Relaxed point defects in Mg2InSbN4 (Pmn21)

Each is one defect in a periodic cell, named by the atoms that it adds and removes. Nearby atoms may have rearranged, and its site needn't be the most stable one. Unless it was free, the lattice is the bulk crystal's, which may come from another functional.

Fe in place of one Mg atom (FeIn8Mg15N32Sb8, atomic moments summing to 3.7 μB), relaxed in r2SCAN:
64
Lattice="6.8313 5.9434 -5.4865 6.8313 -5.9434 -5.4865 -6.8313 5.9434 -5.4865" pbc="T T T"
Mg 5.115 4.948 -13.718
N 3.412 3.869 -13.156
N 5.028 6.926 -13.071
N 6.834 4.034 -13.004
Fe 1.712 0.981 -10.987
Mg 5.11 0.991 -10.974
Mg 8.533 0.996 -10.974
Mg 11.978 0.989 -10.977
In 3.404 3.957 -10.982
Sb 6.828 3.988 -11.003
Mg 1.703 6.943 -10.979
Mg 5.125 6.935 -10.977
N 0.047 2.055 -10.42
N 6.817 2.069 -10.42
N 0.001 8.019 -10.416
N 3.372 1.908 -10.254
N 10.258 1.915 -10.261
N 1.611 4.97 -10.324
N 5.212 4.956 -10.326
N 3.414 7.86 -10.255
Sb 10.25 1.96 -8.261
Sb 3.412 7.907 -8.255
Mg 1.714 -0.978 -8.239
Mg 5.12 -0.991 -8.231
Mg 8.542 -0.992 -8.232
In 0.007 1.984 -8.238
Sb 3.412 1.96 -8.242
In 6.829 1.988 -8.24
Mg -1.713 4.952 -8.232
Mg 1.709 4.956 -8.23
Mg 5.114 4.953 -8.233
In -0.005 7.934 -8.238
N 3.411 -2.062 -7.678
N -3.417 3.876 -7.678
N 3.411 3.881 -7.666
N 1.804 0.985 -7.563
N 5.028 0.983 -7.576
N 8.637 0.986 -7.585
N -1.807 6.926 -7.574
N 1.801 6.932 -7.579
N 5.023 6.93 -7.581
N 6.833 -1.913 -7.512
N -0.001 4.028 -7.512
N 6.824 4.029 -7.514
In 3.414 -1.983 -5.499
Sb 6.833 -1.955 -5.509
Mg 1.699 0.991 -5.48
Mg 5.126 0.995 -5.483
In -3.404 3.955 -5.503
Sb 0 3.986 -5.511
In 3.41 3.955 -5.489
Sb 6.83 3.994 -5.515
N -0.004 2.069 -4.931
N -5.203 4.985 -4.865
N 1.607 -0.986 -4.831
N 5.216 -0.981 -4.834
N 3.41 1.913 -4.761
N -1.61 4.964 -4.835
N 1.609 4.964 -4.836
N 5.216 4.961 -4.835
In -0.007 1.99 -2.751
Sb 3.411 1.952 -2.762
Mg 1.707 -1 -2.742
N 1.791 0.978 -2.08

Fe in place of one Mg atom (FeIn8Mg15N32Sb8, charge +2, atomic moments summing to 3.7 μB), loosely relaxed in r2SCAN:
64
Lattice="6.8313 5.9434 -5.4865 6.8313 -5.9434 -5.4865 -6.8313 5.9434 -5.4865" pbc="T T T"
Mg 5.119 4.955 -13.723
N 3.415 3.879 -13.164
N 5.018 6.927 -13.068
N 6.833 4.043 -13.004
Fe 1.706 1.009 -10.986
Mg 5.128 0.962 -11
Mg 8.535 0.997 -10.974
Mg 11.957 0.956 -10.984
In 3.413 4.006 -11.01
Sb 6.829 3.993 -11.004
Mg 5.116 6.94 -10.968
Mg 1.704 6.959 -10.984
N 0.167 2.001 -10.41
N 6.796 2.074 -10.421
N 0.008 8.037 -10.414
N 3.247 1.875 -10.314
N 10.277 1.924 -10.256
N 1.625 4.972 -10.32
N 5.206 4.951 -10.325
N 3.405 7.881 -10.252
Mg 8.549 -0.984 -8.251
Sb 10.241 1.968 -8.254
Sb 3.413 7.911 -8.251
Mg 1.704 -0.982 -8.231
Mg 5.116 -1.002 -8.234
Sb 3.372 1.948 -8.218
In -0.006 1.971 -8.173
In 6.83 1.998 -8.25
Mg -1.707 4.94 -8.234
Mg 1.707 4.961 -8.222
Mg 5.107 4.952 -8.238
Sb -3.375 7.916 -8.245
In 0.018 7.942 -8.23
N 3.404 -2.055 -7.684
N -3.415 3.882 -7.662
N 3.406 3.862 -7.688
N 1.79 0.967 -7.554
N 5.008 0.991 -7.616
N 8.629 0.989 -7.592
N -1.788 6.921 -7.587
N 1.811 6.931 -7.575
N 5.032 6.931 -7.577
N 6.846 -1.929 -7.515
N 0.001 4.016 -7.514
N 6.821 4.038 -7.52
In 3.405 -1.984 -5.504
Sb 6.873 -1.941 -5.531
Mg 1.698 0.976 -5.473
Mg 5.138 0.985 -5.488
In 3.397 3.939 -5.491
In -3.401 3.962 -5.501
Sb 0 3.985 -5.511
Sb 6.794 3.993 -5.536
N 0.005 2.062 -4.918
N -5.251 5.096 -4.905
N 1.605 -0.986 -4.808
N 5.245 -1.022 -4.844
N 5.198 4.949 -4.839
N -1.61 4.96 -4.832
N 1.61 4.958 -4.849
N 3.409 1.887 -4.749
In -0.016 1.99 -2.759
Mg 1.716 -1.01 -2.722
N 1.842 0.99 -1.953

Fe in place of one Mg atom (FeIn8Mg15N32Sb8, charge +4, atomic moments summing to 1.8 μB), loosely relaxed in r2SCAN:
64
Lattice="6.8313 5.9434 -5.4865 6.8313 -5.9434 -5.4865 -6.8313 5.9434 -5.4865" pbc="T T T"
Mg 5.122 4.966 -13.712
N 3.413 3.879 -13.146
N 5.02 6.937 -13.082
N 6.836 4.052 -13.007
Mg 5.16 0.942 -11.002
Mg 11.919 0.946 -10.998
Fe 1.696 0.997 -11.005
Mg 8.535 1.004 -10.971
In 3.41 4.019 -11.004
Sb 6.832 3.997 -11.001
Mg 5.109 6.937 -10.975
Mg 1.71 6.969 -10.986
N 0.252 1.924 -10.479
N 3.171 1.778 -10.352
N 6.788 2.081 -10.419
N 0.019 8.072 -10.401
N 10.277 1.937 -10.256
N 5.198 4.943 -10.33
N 1.63 4.959 -10.315
N 3.401 7.897 -10.252
Mg 8.554 -0.973 -8.264
In 6.84 1.994 -8.255
Sb 10.234 1.975 -8.259
Mg 5.094 4.957 -8.25
Sb 3.395 7.916 -8.25
Mg 1.717 -0.973 -8.184
Mg 5.117 -1.002 -8.235
Sb 3.373 1.925 -8.19
Mg -1.697 4.927 -8.242
Mg 1.702 4.958 -8.217
Sb -3.335 7.937 -8.228
In 0.029 7.953 -8.214
In 0 1.959 -8.148
N 3.404 -2.049 -7.693
N 3.407 3.842 -7.701
N -3.416 3.894 -7.657
N 5.016 0.988 -7.608
N 8.63 0.991 -7.589
N -1.783 6.908 -7.582
N 1.804 6.927 -7.575
N 5.011 6.926 -7.579
N 6.857 -1.934 -7.531
N 1.788 0.965 -7.538
N 0.004 4.001 -7.524
N 6.816 4.049 -7.528
Sb 6.888 -1.924 -5.558
Sb 6.748 4.002 -5.563
In 3.398 -1.982 -5.51
Mg 1.688 0.969 -5.461
Mg 5.146 0.975 -5.475
In -3.335 3.95 -5.516
In 3.381 3.928 -5.493
Sb 0.015 3.979 -5.518
N 5.257 -1.044 -4.851
N 0.004 2.054 -4.92
N 1.62 4.958 -4.859
N -5.228 5.246 -4.948
N 1.603 -0.979 -4.796
N -1.585 4.96 -4.826
N 5.182 4.952 -4.831
N 3.399 1.868 -4.72
In -0.082 2.006 -2.783
Mg 1.713 -1.035 -2.725
N 1.798 1.034 -1.822

Fe in place of one Mg atom (FeIn8Mg15N32Sb8, charge -2, atomic moments summing to 3.7 μB), loosely relaxed in r2SCAN:
64
Lattice="6.8313 5.9434 -5.4865 6.8313 -5.9434 -5.4865 -6.8313 5.9434 -5.4865" pbc="T T T"
Mg 5.116 4.95 -13.715
N 3.417 3.867 -13.167
N 5.031 6.923 -13.064
N 6.839 4.04 -13.008
Fe 1.662 0.966 -10.966
Mg 5.104 0.99 -10.978
Mg 8.533 0.994 -10.977
Mg 11.974 0.988 -10.976
In 3.406 3.947 -10.986
Sb 6.827 3.998 -10.998
Mg 1.706 6.941 -10.979
Mg 5.127 6.934 -10.975
N 0.036 2.06 -10.426
N 6.818 2.071 -10.428
N 0.003 8.018 -10.421
N 3.354 1.891 -10.275
N 10.255 1.917 -10.268
N 1.618 4.975 -10.322
N 5.208 4.963 -10.321
N 3.417 7.861 -10.261
Sb 3.407 1.949 -8.253
Sb 10.251 1.955 -8.26
Sb 3.415 7.899 -8.254
Mg 1.717 -0.976 -8.241
Mg 5.12 -0.988 -8.233
Mg 8.549 -0.992 -8.233
In 0.009 1.978 -8.235
In 6.828 1.984 -8.241
Mg -1.71 4.955 -8.233
Mg 1.713 4.956 -8.234
Mg 5.113 4.953 -8.234
In -0.001 7.934 -8.235
N 3.413 -2.063 -7.683
N -3.414 3.877 -7.682
N 3.413 3.877 -7.678
N 1.802 0.977 -7.556
N 5.03 0.978 -7.575
N 8.635 0.982 -7.582
N -1.797 6.923 -7.573
N 1.801 6.925 -7.577
N 5.026 6.924 -7.573
N 6.833 -1.908 -7.523
N 0.002 4.03 -7.52
N 6.824 4.03 -7.521
In 3.414 -1.975 -5.496
Sb 6.836 -1.943 -5.515
Mg 1.701 0.991 -5.482
Mg 5.128 0.996 -5.488
In -3.402 3.963 -5.5
Sb 0.002 3.994 -5.511
In 3.416 3.957 -5.493
Sb 6.826 3.998 -5.515
N -0.001 2.07 -4.933
N -5.203 4.989 -4.856
N 1.611 -0.977 -4.819
N 5.217 -0.973 -4.831
N 3.412 1.911 -4.773
N -1.609 4.97 -4.831
N 1.616 4.969 -4.833
N 5.215 4.969 -4.828
Sb 3.408 1.938 -2.759
Mg 1.708 -0.992 -2.733
In -0.004 1.985 -2.745
N 1.781 0.977 -2.04

Fe in place of one Mg atom (FeIn8Mg15N32Sb8, charge -1, atomic moments summing to 4.4 μB), loosely relaxed in r2SCAN:
64
Lattice="6.8313 5.9434 -5.4865 6.8313 -5.9434 -5.4865 -6.8313 5.9434 -5.4865" pbc="T T T"
Mg 5.116 4.952 -13.718
N 3.415 3.872 -13.161
N 5.03 6.926 -13.068
N 6.837 4.04 -13.007
Fe 1.714 0.984 -10.989
Mg 5.113 0.987 -10.976
Mg 8.534 0.995 -10.975
Mg 11.978 0.986 -10.978
In 3.404 3.957 -10.983
Sb 6.826 3.992 -11.001
Mg 1.702 6.943 -10.981
Mg 5.123 6.936 -10.976
N 0.067 2.037 -10.427
N 6.817 2.071 -10.422
N 0.002 8.02 -10.417
N 3.361 1.896 -10.268
N 10.26 1.917 -10.265
N 1.614 4.972 -10.324
N 5.208 4.959 -10.323
N 3.411 7.864 -10.259
Sb 10.25 1.957 -8.261
Sb 3.409 7.903 -8.254
Mg 1.715 -0.975 -8.242
Mg 5.118 -0.99 -8.231
Mg 8.544 -0.991 -8.236
In 0.01 1.976 -8.234
Sb 3.407 1.953 -8.245
In 6.826 1.987 -8.237
Mg -1.714 4.952 -8.235
Mg 1.709 4.955 -8.233
Mg 5.111 4.953 -8.233
In -0.003 7.935 -8.235
N 3.409 -2.061 -7.681
N -3.416 3.877 -7.677
N 3.41 3.877 -7.672
N 1.804 0.978 -7.554
N 5.025 0.981 -7.574
N 8.635 0.984 -7.586
N -1.802 6.923 -7.573
N 1.798 6.927 -7.577
N 5.022 6.927 -7.579
N 6.833 -1.91 -7.52
N -0.002 4.027 -7.52
N 6.822 4.031 -7.515
In 3.412 -1.978 -5.497
Sb 6.837 -1.957 -5.514
Mg 1.698 0.989 -5.477
Mg 5.127 0.994 -5.483
In -3.405 3.963 -5.5
Sb 0 3.987 -5.514
In 3.412 3.955 -5.49
Sb 6.827 3.998 -5.513
N -0.004 2.067 -4.931
N -5.204 5.012 -4.869
N 1.606 -0.982 -4.821
N 5.217 -0.981 -4.834
N 3.408 1.909 -4.759
N -1.609 4.966 -4.833
N 1.61 4.965 -4.837
N 5.212 4.964 -4.832
Sb 3.414 1.95 -2.755
Mg 1.707 -1 -2.734
In -0.007 1.989 -2.748
N 1.793 0.978 -2.054

Fe in place of one Mg atom (FeIn8Mg15N32Sb8, charge +1, atomic moments summing to 4.6 μB), relaxed in r2SCAN:
64
Lattice="6.8313 5.9434 -5.4865 6.8313 -5.9434 -5.4865 -6.8313 5.9434 -5.4865" pbc="T T T"
Mg 5.116 4.957 -13.716
N 3.415 3.876 -13.154
N 5.024 6.933 -13.072
N 6.834 4.042 -13.002
Fe 1.702 0.997 -10.993
Mg 5.129 0.979 -10.981
Mg 8.533 0.996 -10.972
Mg 11.956 0.982 -10.98
In 3.411 3.965 -10.986
Sb 6.83 3.991 -11
Mg 1.704 6.945 -10.98
Mg 5.12 6.938 -10.974
N 0.079 2.028 -10.438
N 6.814 2.075 -10.416
N 0.009 8.035 -10.41
N 3.333 1.866 -10.279
N 10.257 1.923 -10.257
N 1.615 4.96 -10.324
N 5.208 4.953 -10.326
N 3.408 7.872 -10.253
Sb 10.245 1.968 -8.259
Sb 3.409 7.908 -8.253
Mg 1.712 -0.981 -8.231
Mg 5.119 -0.994 -8.232
Mg 8.547 -0.986 -8.242
Sb 3.4 1.944 -8.241
In 0 1.977 -8.221
In 6.832 1.995 -8.241
Mg -1.709 4.943 -8.233
Mg 1.71 4.952 -8.229
Mg 5.11 4.952 -8.236
Sb -3.393 7.912 -8.244
In 0.007 7.94 -8.229
N 3.408 -2.059 -7.68
N -3.419 3.884 -7.665
N 3.412 3.861 -7.684
N 1.798 0.977 -7.567
N 5.022 0.986 -7.589
N 8.635 0.988 -7.587
N -1.798 6.922 -7.581
N 1.804 6.927 -7.579
N 5.021 6.928 -7.58
N 6.838 -1.917 -7.518
N 0.001 4.018 -7.517
N 6.826 4.04 -7.514
In 3.408 -1.983 -5.5
Sb 6.849 -1.955 -5.527
Mg 1.697 0.986 -5.486
Mg 5.136 0.989 -5.483
In 3.407 3.943 -5.495
In -3.401 3.961 -5.496
Sb 0.001 3.981 -5.515
Sb 6.808 3.997 -5.524
N 0.002 2.062 -4.922
N -5.229 5.051 -4.878
N 1.605 -0.979 -4.819
N 5.234 -1.004 -4.841
N 3.408 1.895 -4.751
N -1.605 4.96 -4.835
N 1.612 4.956 -4.846
N 5.206 4.959 -4.836
In -0.021 1.994 -2.756
Mg 1.711 -0.998 -2.731
N 1.808 1.002 -2.007

Fe in place of one Mg atom (FeIn8Mg15N32Sb8, charge +3, atomic moments summing to 2.8 μB), loosely relaxed in r2SCAN:
64
Lattice="6.8313 5.9434 -5.4865 6.8313 -5.9434 -5.4865 -6.8313 5.9434 -5.4865" pbc="T T T"
Mg 5.126 4.963 -13.718
N 3.418 3.895 -13.151
N 5.027 6.937 -13.081
N 6.839 4.046 -13.003
Mg 11.941 0.941 -10.994
Fe 1.699 0.994 -10.998
Mg 5.142 0.956 -10.998
Mg 8.537 1.002 -10.97
In 3.415 4.017 -10.999
Sb 6.832 3.995 -10.999
Mg 5.116 6.94 -10.971
Mg 1.705 6.964 -10.986
N 0.225 1.967 -10.476
N 6.793 2.078 -10.417
N 0.003 8.034 -10.406
N 3.204 1.851 -10.346
N 10.284 1.93 -10.257
N 1.628 4.974 -10.317
N 5.208 4.952 -10.325
N 3.403 7.885 -10.251
Mg 8.555 -0.972 -8.262
Sb 10.241 1.974 -8.257
Mg 1.712 -0.986 -8.217
Mg 5.115 -0.999 -8.238
Sb 3.369 1.937 -8.215
In 0.004 1.964 -8.167
In 6.834 1.995 -8.248
Mg -1.704 4.935 -8.239
Mg 1.705 4.962 -8.221
Mg 5.105 4.952 -8.241
Sb -3.35 7.944 -8.22
In 0.024 7.943 -8.222
Sb 3.403 7.909 -8.25
N 3.405 -2.054 -7.69
N 3.405 3.849 -7.697
N -3.414 3.889 -7.658
N 1.79 0.961 -7.552
N 5.005 0.99 -7.614
N 8.633 0.992 -7.592
N -1.789 6.915 -7.58
N 1.807 6.928 -7.571
N 5.022 6.927 -7.577
N 6.852 -1.919 -7.531
N 0.003 4.006 -7.526
N 6.817 4.038 -7.517
Sb 6.886 -1.923 -5.553
In 3.401 -1.985 -5.509
Mg 1.69 0.971 -5.468
Mg 5.134 0.976 -5.476
In 3.389 3.93 -5.492
In -3.376 3.953 -5.504
Sb 0.007 3.981 -5.52
Sb 6.777 3.982 -5.539
N 0.005 2.059 -4.915
N 1.614 4.956 -4.859
N -5.255 5.143 -4.938
N 1.607 -0.98 -4.793
N 5.252 -1.038 -4.849
N 5.19 4.941 -4.836
N -1.6 4.959 -4.835
N 3.394 1.874 -4.717
In -0.06 2.011 -2.769
Mg 1.71 -1.026 -2.707
N 1.814 1.029 -1.862

Fe in place of one Mg atom (FeIn8Mg15N32Sb8, charge +3, atomic moments summing to 3 μB), loosely relaxed in HSE06:
64
Lattice="6.8313 5.9434 -5.4865 6.8313 -5.9434 -5.4865 -6.8313 5.9434 -5.4865" pbc="T T T"
Mg 5.129 4.96 -13.72
N 3.418 3.883 -13.146
N 5.028 6.944 -13.088
N 6.838 4.036 -12.992
Mg 5.154 0.947 -11.001
Mg 11.923 0.935 -11.003
Fe 1.692 0.983 -10.996
Mg 8.536 1.002 -10.972
In 3.412 4.017 -11.004
Sb 6.829 3.987 -11.001
Mg 5.117 6.937 -10.966
Mg 1.709 6.971 -10.984
N 0.204 2.023 -10.462
N 6.792 2.086 -10.404
N 0.007 8.048 -10.4
N 3.217 1.862 -10.308
N 5.209 4.936 -10.333
N 1.627 4.968 -10.328
N 10.282 1.935 -10.247
N 3.408 7.887 -10.24
Mg 8.554 -0.971 -8.262
Sb 10.245 1.969 -8.257
Sb 3.4 7.909 -8.251
Mg 1.715 -0.994 -8.209
Mg 5.108 -0.996 -8.243
Sb 3.366 1.943 -8.209
In 0.002 1.976 -8.154
In 6.833 1.999 -8.243
Mg -1.703 4.935 -8.236
Mg 1.703 4.963 -8.221
Mg 5.108 4.951 -8.241
Sb -3.356 7.941 -8.221
In 0.022 7.949 -8.226
N 3.409 -2.07 -7.679
N 3.402 3.843 -7.687
N -3.411 3.871 -7.659
N 1.786 0.971 -7.561
N 5 1.001 -7.623
N 8.636 1.003 -7.599
N -1.792 6.928 -7.587
N 1.805 6.939 -7.581
N 5.019 6.939 -7.59
N 6.847 -1.913 -7.524
N 0.003 4.005 -7.51
N 6.819 4.032 -7.509
Sb 6.883 -1.915 -5.555
In 3.407 -1.992 -5.509
Mg 1.688 0.97 -5.461
Mg 5.134 0.984 -5.471
In -3.376 3.941 -5.51
In 3.394 3.93 -5.489
Sb 0.012 3.981 -5.516
Sb 6.791 3.983 -5.538
N 5.253 -1.044 -4.854
N 0.006 2.073 -4.91
N 1.616 4.949 -4.865
N -5.242 5.091 -4.94
N 1.604 -0.997 -4.811
N -1.599 4.944 -4.848
N 5.199 4.933 -4.847
N 3.389 1.885 -4.709
In -0.068 2.029 -2.77
Mg 1.713 -1.046 -2.718
N 1.814 1.039 -1.913

Fe in place of one Mg atom (FeIn8Mg15N32Sb8, charge +2, atomic moments summing to 3.8 μB), loosely relaxed in HSE06:
64
Lattice="6.8313 5.9434 -5.4865 6.8313 -5.9434 -5.4865 -6.8313 5.9434 -5.4865" pbc="T T T"
Mg 5.121 4.95 -13.722
N 3.414 3.866 -13.155
N 5.018 6.935 -13.08
N 6.832 4.031 -12.989
Fe 1.702 0.995 -10.993
Mg 5.13 0.957 -11.001
Mg 8.536 0.998 -10.974
Mg 11.952 0.952 -10.989
In 3.414 4 -11.009
Sb 6.83 3.99 -11.002
Mg 5.116 6.937 -10.969
Mg 1.707 6.962 -10.983
N 0.167 2.039 -10.414
N 6.793 2.083 -10.411
N 0.011 8.05 -10.407
N 3.246 1.879 -10.273
N 5.208 4.936 -10.332
N 1.626 4.961 -10.328
N 10.28 1.932 -10.243
N 3.407 7.884 -10.239
Mg 8.549 -0.985 -8.254
Sb 10.243 1.971 -8.251
Sb 3.412 7.914 -8.25
Mg 1.706 -0.99 -8.224
Mg 5.116 -1.003 -8.238
In -0.009 1.98 -8.171
Sb 3.382 1.955 -8.203
In 6.833 2.004 -8.246
Mg -1.708 4.942 -8.231
Mg 1.705 4.963 -8.221
Mg 5.112 4.952 -8.236
Sb -3.396 7.914 -8.244
In 0.013 7.945 -8.232
N 3.409 -2.068 -7.676
N -3.418 3.872 -7.662
N 3.407 3.857 -7.679
N 1.791 0.979 -7.568
N 5.012 0.997 -7.62
N 8.633 0.998 -7.6
N -1.801 6.935 -7.593
N 1.81 6.944 -7.583
N 5.029 6.944 -7.586
N 6.845 -1.934 -7.51
N 0 4.011 -7.505
N 6.823 4.03 -7.508
In 3.405 -1.99 -5.507
Sb 6.868 -1.924 -5.538
Mg 1.697 0.976 -5.474
Mg 5.136 0.992 -5.482
In -3.397 3.948 -5.505
In 3.4 3.936 -5.488
Sb 0.003 3.982 -5.514
Sb 6.811 3.995 -5.533
N 0.003 2.074 -4.923
N 1.61 4.949 -4.859
N -5.237 5.065 -4.901
N 1.605 -0.999 -4.822
N 5.242 -1.03 -4.849
N -1.608 4.947 -4.845
N 5.209 4.939 -4.848
N 3.405 1.896 -4.738
In -0.022 1.997 -2.774
Mg 1.711 -1.008 -2.727
N 1.822 1.008 -1.98

Fe in place of one Mg atom (FeIn8Mg15N32Sb8, charge +1, atomic moments summing to 4.6 μB), relaxed in HSE06:
64
Lattice="6.8313 5.9434 -5.4865 6.8313 -5.9434 -5.4865 -6.8313 5.9434 -5.4865" pbc="T T T"
Mg 5.117 4.955 -13.716
N 3.414 3.865 -13.148
N 5.021 6.943 -13.081
N 6.833 4.031 -12.989
Fe 1.703 0.999 -10.987
Mg 5.13 0.98 -10.981
Mg 8.535 0.998 -10.972
Mg 11.954 0.983 -10.98
In 3.412 3.96 -10.987
Sb 6.831 3.988 -10.999
Mg 1.705 6.947 -10.978
Mg 5.119 6.938 -10.974
N 0.078 2.043 -10.434
N 6.814 2.085 -10.412
N 0.009 8.05 -10.406
N 3.334 1.873 -10.264
N 1.615 4.948 -10.332
N 5.21 4.94 -10.335
N 10.259 1.93 -10.243
N 3.408 7.88 -10.241
Sb 10.241 1.97 -8.255
Sb 3.41 7.909 -8.252
Mg 1.71 -0.986 -8.227
Mg 5.12 -0.996 -8.233
Mg 8.544 -0.988 -8.241
Sb 3.4 1.948 -8.24
In -0.001 1.984 -8.22
In 6.832 2.001 -8.243
Mg -1.707 4.944 -8.233
Mg 1.708 4.952 -8.227
Mg 5.112 4.952 -8.237
In 0.007 7.943 -8.23
N 3.41 -2.072 -7.675
N -3.419 3.873 -7.663
N 3.413 3.851 -7.68
N 1.799 0.987 -7.579
N 5.02 0.997 -7.599
N 8.634 0.998 -7.594
N -1.803 6.935 -7.589
N 1.806 6.938 -7.587
N 5.021 6.939 -7.589
N 6.837 -1.927 -7.506
N 0 4.011 -7.505
N 6.827 4.033 -7.503
In 3.408 -1.989 -5.502
Sb 6.849 -1.956 -5.525
Mg 1.698 0.987 -5.486
Mg 5.135 0.99 -5.483
In 3.406 3.937 -5.498
In -3.401 3.953 -5.501
Sb 0.005 3.979 -5.514
Sb 6.813 3.999 -5.524
N 0.001 2.075 -4.919
N 1.612 4.946 -4.853
N -5.229 5.038 -4.885
N 1.605 -0.99 -4.83
N 5.236 -1.016 -4.849
N -1.604 4.948 -4.845
N 5.208 4.948 -4.845
N 3.408 1.903 -4.738
In -0.021 1.999 -2.761
Sb 3.431 1.97 -2.757
Mg 1.71 -0.998 -2.734
N 1.809 1.013 -2.011

Fe in place of one Mg atom (FeIn8Mg15N32Sb8, atomic moments summing to 3.7 μB), loosely relaxed in HSE06:
64
Lattice="6.8313 5.9434 -5.4865 6.8313 -5.9434 -5.4865 -6.8313 5.9434 -5.4865" pbc="T T T"
Mg 5.118 4.952 -13.716
N 3.415 3.862 -13.152
N 5.025 6.94 -13.075
N 6.833 4.028 -12.989
Fe 1.695 0.987 -10.979
Mg 5.112 0.993 -10.977
Mg 8.534 0.993 -10.976
Mg 11.972 0.992 -10.974
In 3.41 3.944 -10.982
Sb 6.827 3.981 -11
Mg 1.704 6.945 -10.979
Mg 5.128 6.939 -10.973
N 0.018 2.092 -10.406
N 6.822 2.078 -10.411
N 0.001 8.028 -10.407
N 5.218 4.948 -10.334
N 1.612 4.96 -10.335
N 3.385 1.916 -10.236
N 10.253 1.92 -10.247
N 3.415 7.865 -10.242
Sb 10.25 1.964 -8.26
Sb 3.413 7.909 -8.255
Mg 1.713 -0.983 -8.239
Mg 5.115 -0.99 -8.235
Mg 8.543 -0.992 -8.234
In 0.006 1.992 -8.234
Sb 3.401 1.96 -8.247
In 6.827 1.994 -8.24
Mg -1.712 4.95 -8.235
Mg 1.713 4.952 -8.233
Mg 5.115 4.952 -8.232
In -0.001 7.941 -8.236
N 3.412 -2.075 -7.668
N -3.415 3.864 -7.669
N 3.414 3.864 -7.661
N 1.803 0.992 -7.568
N 5.018 0.997 -7.59
N 8.64 0.998 -7.596
N -1.807 6.938 -7.589
N 1.806 6.94 -7.59
N 5.02 6.941 -7.587
N 6.829 -1.914 -7.506
N 0.001 4.025 -7.504
N 6.824 4.022 -7.504
In 3.414 -1.993 -5.497
Sb 6.84 -1.95 -5.521
Mg 1.7 0.993 -5.476
Mg 5.128 0.996 -5.488
In -3.412 3.949 -5.499
In 3.417 3.946 -5.491
Sb 0.001 3.985 -5.517
Sb 6.826 3.985 -5.518
N -0.002 2.085 -4.918
N -5.22 4.957 -4.867
N 1.605 -1 -4.842
N 5.224 -0.995 -4.849
N 1.61 4.948 -4.848
N -1.608 4.95 -4.849
N 5.222 4.951 -4.843
N 3.415 1.917 -4.75
Sb 3.41 1.959 -2.76
Mg 1.707 -1.001 -2.743
In -0.004 1.996 -2.744
N 1.798 0.988 -2.102

Fe in place of one Mg atom (FeIn8Mg15N32Sb8, charge +4, atomic moments summing to 2 μB), loosely relaxed in HSE06:
64
Lattice="6.8313 5.9434 -5.4865 6.8313 -5.9434 -5.4865 -6.8313 5.9434 -5.4865" pbc="T T T"
Mg 5.126 4.964 -13.712
N 3.411 3.873 -13.141
N 5.018 6.944 -13.087
N 6.836 4.043 -12.991
Mg 5.166 0.939 -11.005
Mg 11.909 0.943 -11.003
Fe 1.699 0.997 -11.005
Mg 8.536 1.004 -10.977
In 3.414 4.026 -11.01
Sb 6.827 3.99 -10.999
Mg 5.11 6.939 -10.971
Mg 1.711 6.975 -10.99
N 0.25 1.947 -10.477
N 6.789 2.089 -10.414
N 0.022 8.09 -10.398
N 3.172 1.788 -10.327
N 5.201 4.933 -10.336
N 1.63 4.951 -10.329
N 10.275 1.941 -10.245
N 3.399 7.904 -10.241
Mg 8.552 -0.971 -8.269
In 6.836 1.997 -8.259
Sb 10.24 1.974 -8.26
Mg 5.095 4.956 -8.251
Sb 3.396 7.918 -8.25
Mg 1.714 -0.976 -8.171
Mg 5.116 -1.001 -8.238
Sb 3.374 1.929 -8.182
Mg -1.693 4.923 -8.24
Mg 1.699 4.959 -8.22
Sb -3.33 7.941 -8.217
In 0.029 7.96 -8.215
In -0.002 1.961 -8.138
N 3.405 -2.06 -7.688
N 3.405 3.833 -7.698
N -3.415 3.88 -7.659
N 5.012 0.998 -7.614
N 8.631 1.004 -7.6
N -1.781 6.916 -7.59
N 1.804 6.939 -7.589
N 5.007 6.937 -7.588
N 6.856 -1.935 -7.524
N 1.788 0.975 -7.543
N 0.007 3.991 -7.51
N 6.815 4.041 -7.517
Sb 6.887 -1.921 -5.565
Sb 6.74 4.007 -5.562
In 3.402 -1.993 -5.513
Mg 1.689 0.966 -5.455
Mg 5.144 0.977 -5.469
In -3.321 3.937 -5.528
In 3.379 3.923 -5.492
Sb 0.017 3.976 -5.516
N -5.235 5.225 -4.955
N 5.26 -1.057 -4.856
N 0.007 2.066 -4.914
N 1.619 4.948 -4.869
N 1.603 -0.996 -4.809
N -1.582 4.949 -4.837
N 5.177 4.945 -4.839
N 3.396 1.875 -4.699
In -0.093 2.02 -2.784
Mg 1.712 -1.048 -2.731
N 1.806 1.045 -1.833
